Relaxed structures: P-31m CdAs2O6(10-11) on P-3m1 SnS2(0001)

3 cells of CdAs2O6(10-11) on 8 of SnS2(0001), with [1-10-1] along [5-4-10]; the film is strained by +0.9% and −1.4% in the plane and +0.5% along its normal. The learned potential PET-MAD placed the film on the substrate, for up to three pairs of terminations. DFT then relaxed up to 6 Å on each side of the interface, with the rest of the substrate held and the rest of the film rigid, and the same atoms of each slab alone.

The interface (36 As, 18 Cd, 108 O, 64 S and 32 Sn atoms), relaxed in r2SCAN+rVV10:
258
Lattice="-1.832 9.5192 0 -9.1599 -3.1731 0 0 0 56" pbc="T T F"
S -7.326 -2.113 7.382
S -9.158 1.06 7.382
S -5.494 1.06 7.382
S -1.83 1.06 7.382
S -7.326 4.234 7.382
S -3.662 4.234 7.382
S -5.494 7.407 7.382
S -1.83 7.407 7.382
Sn -9.158 -3.17 8.846
Sn -7.326 0.003 8.846
Sn -3.662 0.003 8.846
Sn -9.158 3.176 8.846
Sn -5.494 3.176 8.846
Sn -1.83 3.176 8.846
Sn -7.326 6.349 8.846
Sn -3.662 6.349 8.846
S -9.16 -1.055 10.309
S -5.496 -1.055 10.309
S -7.328 2.118 10.309
S -3.664 2.118 10.309
S -9.16 5.292 10.309
S -5.496 5.292 10.309
S -1.832 5.292 10.309
S -3.664 8.465 10.309
S -7.328 -2.115 13.306
S -9.16 1.058 13.306
S -5.496 1.058 13.306
S -1.832 1.058 13.306
S -7.328 4.231 13.306
S -3.664 4.231 13.306
S -5.496 7.404 13.306
S -1.832 7.404 13.306
Sn -7.328 0 14.77
Sn -3.664 0 14.77
Sn 0 0 14.77
Sn -9.16 3.173 14.77
Sn -5.496 3.173 14.77
Sn -1.832 3.173 14.77
Sn -7.328 6.346 14.77
Sn -3.664 6.346 14.77
S -9.16 -1.058 16.234
S -5.496 -1.058 16.234
S -7.328 2.115 16.234
S -3.664 2.115 16.234
S -9.16 5.288 16.234
S -5.496 5.288 16.234
S -1.832 5.288 16.234
S -3.664 8.461 16.234
S -7.328 -2.115 19.234
S -9.16 1.058 19.234
S -5.496 1.058 19.234
S -1.832 1.058 19.234
S -7.328 4.231 19.234
S -3.664 4.231 19.234
S -5.496 7.404 19.234
S -1.832 7.404 19.234
Sn -7.328 0 20.698
Sn -3.664 0 20.698
Sn 0 0 20.698
Sn -9.16 3.173 20.698
Sn -5.496 3.173 20.698
Sn -1.832 3.173 20.698
Sn -7.328 6.346 20.698
Sn -3.664 6.346 20.698
S -9.16 -1.058 22.162
S -5.496 -1.058 22.162
S -7.328 2.115 22.162
S -3.664 2.115 22.162
S -9.16 5.288 22.162
S -5.496 5.288 22.162
S -1.832 5.288 22.162
S -3.664 8.461 22.162
S -7.294 -2.112 25.123
S -1.857 1.115 25.142
S -5.499 1.109 25.217
S -1.802 7.34 25.197
S -5.493 7.386 25.155
S -9.165 1.083 25.263
S -7.304 4.193 25.269
S -3.659 4.22 25.291
Sn -1.831 9.518 26.529
Sn -7.309 -0.02 26.646
Sn -3.662 -0.001 26.598
Sn -7.325 6.356 26.637
Sn -1.82 3.163 26.731
Sn -3.674 6.368 26.678
Sn -9.147 3.18 26.759
Sn -5.486 3.176 26.786
S -3.659 8.524 28.03
S -9.138 -1.136 28.057
S -5.496 -1.054 28.095
S -9.184 5.345 28.106
S -7.32 2.062 28.19
S -3.644 2.062 28.185
S -1.826 5.296 28.21
S -5.504 5.353 28.16
O -7.8 -0.682 30.644
O -5.357 3.53 30.638
O -5.516 8.116 30.626
O -1.295 2.858 30.68
O -7.994 3.922 30.655
O -2.876 7.725 30.673
As -9.343 -1.405 31.317
O -5.987 1.163 31.281
As -6.899 2.813 31.298
O -3.562 5.386 31.275
O -10.269 6.469 31.279
As -4.444 7.029 31.327
Cd -3.734 0.715 31.581
Cd -1.298 4.969 31.565
Cd -8.018 5.996 31.607
O -1.485 0.609 31.928
O -8.2 1.682 31.93
O -5.763 5.9 31.95
As -7.235 0.113 32.136
As -4.807 4.33 32.142
As -2.344 8.571 32.143
O -6.074 -1.257 32.534
O -3.642 2.967 32.538
O -10.342 4.029 32.548
O -8.766 -0.747 32.846
O -6.336 3.483 32.837
O -3.882 7.711 32.851
O -4.138 0.077 33.755
O -1.704 4.313 33.753
O -8.41 5.361 33.767
O -6.789 0.585 33.853
O -4.349 4.809 33.859
O -1.902 9.049 33.858
As -5.668 -0.795 34.274
As -3.228 3.43 34.274
As -9.943 4.489 34.281
O -2.336 1.858 34.564
O -9.054 2.917 34.573
O -6.613 7.153 34.572
Cd -9.256 -1.573 34.889
Cd -6.814 2.657 34.885
Cd -4.373 6.883 34.89
O -7 -1.77 35.088
O -4.563 2.458 35.092
O -2.118 6.688 35.088
As -3.681 0.876 35.345
As -1.24 5.103 35.345
As -7.955 6.165 35.348
O -2.517 -0.481 35.757
O -9.236 0.573 35.758
O -6.794 4.805 35.76
O -5.214 0.001 35.876
O -2.771 4.232 35.876
O -9.488 5.289 35.876
O -0.592 0.853 36.95
O -7.309 1.911 36.95
O -4.867 6.141 36.95
O -3.274 1.337 37.076
O -9.991 2.394 37.076
O -7.549 6.625 37.076
As -2.118 -0.025 37.483
As -8.835 1.032 37.483
As -6.392 5.263 37.483
O -7.944 -0.547 37.749
O -5.502 3.684 37.749
O -3.059 7.915 37.749
Cd -5.702 -0.779 38.01
Cd -3.259 3.452 38.01
Cd -9.976 4.51 38.01
O -3.457 -1.01 38.281
O -1.014 3.22 38.281
O -7.731 4.278 38.281
As -9.285 -1.534 38.539
As -6.842 2.697 38.539
As -4.4 6.928 38.539
O -5.692 1.334 38.949
O -3.25 5.564 38.949
O -9.967 6.622 38.949
O -1.655 0.767 39.071
O -8.373 1.825 39.071
O -5.93 6.055 39.071
O -6.193 -1.554 40.145
O -3.751 2.677 40.145
O -10.468 3.734 40.145
O -8.875 -1.07 40.271
O -6.433 3.16 40.271
O -3.99 7.391 40.271
As -7.719 -2.432 40.678
As -5.276 1.798 40.678
As -2.834 6.029 40.678
O -4.386 0.219 40.944
O -1.943 4.45 40.944
O -8.661 5.508 40.944
Cd -2.143 -0.013 41.205
Cd -8.86 1.045 41.205
Cd -6.418 5.276 41.205
O -6.615 0.813 41.476
O -4.173 5.044 41.476
O -10.89 6.102 41.476
As -5.726 -0.768 41.734
As -3.284 3.463 41.734
As -10.001 4.521 41.734
O -2.134 2.1 42.144
O -8.851 3.157 42.144
O -6.408 7.388 42.144
O -7.257 -1.64 42.266
O -4.814 2.591 42.266
O -2.371 6.821 42.266
O -2.635 -0.788 43.34
O -9.352 0.27 43.34
O -6.91 4.5 43.34
O -5.317 -0.304 43.466
O -2.874 3.926 43.466
O -9.591 4.984 43.466
As -1.721 2.565 43.87
As -8.438 3.623 43.87
As -5.995 7.853 43.87
O -0.837 0.985 44.142
O -7.554 2.042 44.142
O -5.111 6.273 44.142
Cd -7.746 -2.391 44.342
Cd -5.304 1.839 44.342
Cd -2.861 6.07 44.342
O -3.064 1.583 44.653
O -9.781 2.641 44.653
O -7.339 6.872 44.653
As -2.176 0.007 44.943
As -8.893 1.065 44.943
As -6.451 5.296 44.943
O -7.785 -0.318 45.373
O -5.343 3.913 45.373
O -2.9 8.144 45.373
O -3.707 -0.87 45.459
O -1.264 3.36 45.459
O -7.981 4.418 45.459
O -5.808 1.013 46.39
O -3.365 5.244 46.39
O -10.083 6.301 46.39
O -1.781 0.482 46.679
O -8.498 1.54 46.679
O -6.056 5.771 46.679
As -7.347 0.163 47.1
As -4.905 4.394 47.1
As -2.462 8.625 47.1
O -6.388 -1.403 47.307
O -3.946 2.828 47.307
O -1.503 7.058 47.307
Cd -1.691 2.755 47.608
Cd -8.409 3.813 47.608
Cd -5.966 8.044 47.608
As -7.7 -2.55 47.926
O -8.598 -0.896 47.946
As -5.257 1.681 47.926
O -6.155 3.335 47.946
As -2.814 5.911 47.926
O -3.713 7.565 47.946
O -4.163 0.602 48.604
O -6.799 0.962 48.599
O -1.72 4.833 48.604
O -4.357 5.193 48.599
O -8.438 5.891 48.604
O -1.914 9.424 48.599

The strained slab of P-31m CdAs2O6(10-11) alone (36 As, 18 Cd and 108 O atoms), relaxed in r2SCAN+rVV10:
162
Lattice="-1.832 9.5192 0 -9.1599 -3.1731 0 0 0 32" pbc="T T F"
O -7.785 -0.682 7.024
O -1.264 2.839 7.009
O -5.345 3.545 7.028
O -7.983 3.895 7.012
O -2.903 7.779 7.024
O -5.538 8.127 7.009
As -9.325 -1.402 7.691
O -5.989 1.173 7.659
As -6.886 2.826 7.695
O -3.551 5.401 7.659
O -10.268 6.46 7.663
As -4.441 7.057 7.692
Cd -3.73 0.687 8.009
Cd -1.292 4.918 8.008
Cd -8.007 5.976 8.008
O -1.465 0.624 8.328
O -8.189 1.682 8.329
O -5.743 5.912 8.327
As -7.23 0.116 8.514
As -4.788 4.344 8.518
As -2.345 8.573 8.517
O -6.068 -1.256 8.928
O -3.627 2.973 8.929
O -10.341 4.03 8.927
O -8.77 -0.731 9.225
O -6.329 3.498 9.227
O -3.886 7.728 9.227
O -4.145 0.078 10.156
O -6.785 0.59 10.242
O -1.702 4.308 10.157
O -4.343 4.822 10.245
O -8.419 5.368 10.156
O -1.9 9.054 10.242
As -5.678 -0.794 10.667
As -3.237 3.436 10.667
As -9.953 4.495 10.665
O -2.354 1.858 10.945
O -9.072 2.916 10.945
O -6.626 7.148 10.947
Cd -9.27 -1.567 11.268
Cd -6.828 2.663 11.269
Cd -4.384 6.894 11.27
O -7.014 -1.771 11.469
O -4.571 2.456 11.468
O -2.127 6.69 11.469
As -3.688 0.877 11.741
As -1.246 5.109 11.741
As -7.963 6.168 11.74
O -2.523 -0.478 12.152
O -9.243 0.58 12.153
O -6.802 4.811 12.153
O -5.221 0.005 12.268
O -2.778 4.236 12.268
O -9.495 5.293 12.268
O -0.599 0.857 13.341
O -7.316 1.915 13.341
O -4.873 6.145 13.341
O -3.281 1.341 13.467
O -9.998 2.398 13.467
O -7.555 6.629 13.467
As -2.124 -0.021 13.875
As -8.841 1.036 13.875
As -6.399 5.267 13.875
O -7.951 -0.543 14.141
O -5.509 3.688 14.141
O -3.066 7.919 14.141
Cd -5.708 -0.775 14.402
Cd -3.265 3.456 14.402
Cd -9.983 4.514 14.402
O -3.463 -1.006 14.673
O -1.021 3.224 14.673
O -7.738 4.282 14.673
As -9.292 -1.53 14.931
As -6.849 2.701 14.931
As -4.406 6.932 14.931
O -5.699 1.338 15.341
O -3.256 5.569 15.341
O -9.974 6.626 15.341
O -1.662 0.771 15.463
O -8.379 1.829 15.463
O -5.937 6.059 15.463
O -6.2 -1.55 16.537
O -3.757 2.681 16.537
O -10.475 3.738 16.537
O -8.882 -1.066 16.663
O -6.439 3.164 16.663
O -3.997 7.395 16.663
As -7.726 -2.428 17.07
As -5.283 1.802 17.07
As -2.84 6.033 17.07
O -4.393 0.223 17.336
O -1.95 4.454 17.336
O -8.667 5.512 17.336
Cd -2.15 -0.009 17.597
Cd -8.867 1.049 17.597
Cd -6.424 5.28 17.597
O -6.622 0.817 17.868
O -4.179 5.048 17.868
O -10.897 6.106 17.868
As -5.733 -0.764 18.126
As -3.291 3.467 18.126
As -10.008 4.525 18.126
O -2.141 2.104 18.536
O -8.858 3.161 18.536
O -6.415 7.392 18.536
O -7.263 -1.636 18.658
O -4.821 2.595 18.658
O -2.378 6.825 18.658
O -2.642 -0.784 19.732
O -9.359 0.274 19.732
O -6.916 4.504 19.732
O -5.324 -0.3 19.858
O -2.881 3.93 19.858
O -9.598 4.988 19.858
As -1.727 2.569 20.262
As -8.444 3.627 20.262
As -6.002 7.857 20.262
O -0.843 0.989 20.533
O -7.56 2.046 20.533
O -5.118 6.277 20.533
Cd -7.753 -2.387 20.734
Cd -5.31 1.843 20.734
Cd -2.868 6.074 20.734
O -3.071 1.588 21.045
O -9.788 2.645 21.045
O -7.345 6.876 21.045
As -2.183 0.011 21.335
As -8.9 1.069 21.335
As -6.457 5.3 21.335
O -7.792 -0.314 21.765
O -5.349 3.917 21.765
O -2.907 8.148 21.765
O -3.713 -0.866 21.851
O -1.271 3.364 21.851
O -7.988 4.422 21.851
O -5.815 1.017 22.782
O -3.372 5.248 22.782
O -10.089 6.305 22.782
O -1.788 0.486 23.071
O -8.505 1.544 23.071
O -6.062 5.775 23.071
As -7.354 0.167 23.492
As -4.911 4.398 23.492
As -2.469 8.629 23.492
O -6.395 -1.399 23.698
O -3.952 2.832 23.698
O -1.51 7.062 23.698
Cd -1.698 2.759 24
Cd -8.415 3.817 24
Cd -5.973 8.048 24
As -7.706 -2.546 24.317
O -8.605 -0.892 24.337
As -5.264 1.685 24.317
O -6.162 3.339 24.337
As -2.821 5.915 24.317
O -3.719 7.569 24.337
O -4.17 0.606 24.996
O -6.806 0.966 24.99
O -1.727 4.837 24.996
O -4.363 5.197 24.99
O -8.444 5.895 24.996
O -1.921 9.428 24.99
